Relaxed structures: I41md NbP(001) on Fm-3m TaN(100)

4 cells of NbP(001) on 5 of TaN(100), with [100] along [01-3]; the film is strained by +4.0% and +4.0% in the plane and −3.3% along its normal. The learned potential PET-MAD placed the film on the substrate, for up to three pairs of terminations. DFT then relaxed up to 6 Å on each side of the interface, with the rest of the substrate held and the rest of the film rigid, and the same atoms of each slab alone.

The strained slab of I41md NbP(001) alone (20 Nb and 20 P atoms), relaxed in r2SCAN+rVV10:
40
Lattice="3.1032 6.2063 0 -6.2063 3.1032 0 0 0 25.6" pbc="T T F"
Nb 0.513 2.278 6.88
Nb -2.59 3.83 6.882
Nb 2.064 5.381 6.881
Nb -1.039 6.933 6.882
P -1.814 1.502 7.447
P -4.918 3.054 7.447
P -0.263 4.605 7.447
P -3.367 6.157 7.447
Nb -0.263 0.726 9.402
Nb -3.366 2.278 9.402
Nb 1.288 3.829 9.402
Nb -1.815 5.381 9.402
P -1.039 3.054 10.332
P -4.142 4.605 10.332
P 0.513 6.157 10.332
P -2.591 7.708 10.332
Nb -1.815 1.502 12.201
Nb -4.918 3.053 12.201
Nb -0.263 4.605 12.201
Nb -3.367 6.156 12.201
P 0.514 2.28 13.085
P -2.589 3.832 13.085
P 2.065 5.383 13.085
P -1.038 6.935 13.085
Nb -1.039 3.053 14.939
Nb -4.142 4.605 14.939
Nb 0.513 6.156 14.939
Nb -2.59 7.708 14.939
P -0.263 0.725 15.845
P -3.366 2.276 15.845
P 1.288 3.828 15.845
P -1.815 5.38 15.845
Nb 0.513 2.279 17.76
Nb -2.59 3.83 17.76
Nb 2.065 5.382 17.76
Nb -1.038 6.934 17.76
P -1.817 1.503 18.555
P -4.92 3.054 18.555
P -0.265 4.606 18.555
P -3.369 6.157 18.555
